Relaxed surfaces of CuNi4O5 (C2/m)

Miller indices refer to the conventional cell with roughly a = 5.1 Å, b = 3.0 Å, c = 12.3 Å, beta = 100.6°. A slab's termination, or an adsorbate's site, needn't be the most stable one. Unless it was free, the lattice is the bulk crystal's, which may come from another functional.

A (10-2) slab (10 Cu, 40 Ni and 50 O atoms), relaxed in r2SCAN+U:
100
Lattice="2.9032 0 0 0 28.9558 0 0 0 23.8833" pbc="T T F"
O 0 8.979 7.155
O 0 23.457 7.155
Ni 1.452 7.506 7.372
Cu 1.452 10.31 7.364
Ni 1.452 21.984 7.372
Cu 1.452 24.788 7.364
O 0 6.01 7.483
O 0 20.487 7.483
Ni 1.452 4.547 7.594
Ni 1.452 19.025 7.594
O 0 0.134 7.749
Ni 1.452 1.613 7.731
O 0 3.067 7.654
O 0 11.681 7.747
O 0 14.612 7.749
Ni 1.452 16.091 7.731
O 0 17.545 7.654
O 0 26.158 7.747
Ni 1.452 13.167 7.787
Ni 1.452 27.645 7.787
O 1.452 7.603 9.377
O 1.452 22.081 9.377
Ni 0 6.114 9.559
Ni 0 20.592 9.559
Ni 0 3.15 9.74
O 1.452 4.621 9.671
Cu 0 8.923 9.656
Ni 0 17.628 9.74
O 1.452 19.099 9.671
Cu 0 23.401 9.656
Ni 0 0.182 9.837
O 1.452 1.661 9.805
O 1.452 13.161 9.85
Ni 0 14.66 9.837
O 1.452 16.139 9.805
O 1.452 27.639 9.85
Ni 0 11.678 9.866
Ni 0 26.156 9.866
O 1.452 10.22 10.054
O 1.452 24.698 10.054
O 0 6.176 11.592
O 0 20.654 11.592
Ni 1.452 4.694 11.787
Ni 1.452 19.172 11.787
O 0 0.24 11.942
Ni 1.452 1.733 11.909
O 0 3.204 11.869
Cu 1.452 7.479 11.942
O 0 14.718 11.942
Ni 1.452 16.211 11.909
O 0 17.681 11.869
Cu 1.452 21.957 11.942
O 0 11.754 12.015
Ni 1.452 13.224 11.974
O 0 26.232 12.015
Ni 1.452 27.702 11.974
Ni 1.452 10.263 12.096
Ni 1.452 24.741 12.096
O 0 8.782 12.291
O 0 23.26 12.291
O 1.452 4.738 13.829
O 1.452 19.216 13.829
Ni 0 0.297 14.046
O 1.452 1.796 14.034
Ni 0 3.279 14.017
Ni 0 14.775 14.046
O 1.452 16.274 14.034
Ni 0 17.757 14.017
Ni 0 11.807 14.143
O 1.452 13.297 14.078
Ni 0 26.285 14.143
O 1.452 27.775 14.078
Cu 0 6.035 14.227
O 1.452 10.336 14.212
Cu 0 20.513 14.227
O 1.452 24.814 14.212
Ni 0 8.843 14.324
Ni 0 23.321 14.324
O 1.452 7.355 14.506
O 1.452 21.832 14.506
O 0 0.345 16.134
Ni 1.452 1.791 16.096
O 0 3.277 16.136
O 0 14.823 16.134
Ni 1.452 16.269 16.096
O 0 17.755 16.136
O 0 11.89 16.229
Ni 1.452 13.344 16.152
O 0 26.368 16.229
Ni 1.452 27.822 16.152
Ni 1.452 10.41 16.289
Ni 1.452 24.888 16.289
O 0 8.948 16.401
O 0 23.426 16.401
Cu 1.452 4.647 16.52
Ni 1.452 7.451 16.512
Cu 1.452 19.125 16.52
Ni 1.452 21.929 16.512
O 0 5.979 16.728
O 0 20.457 16.728
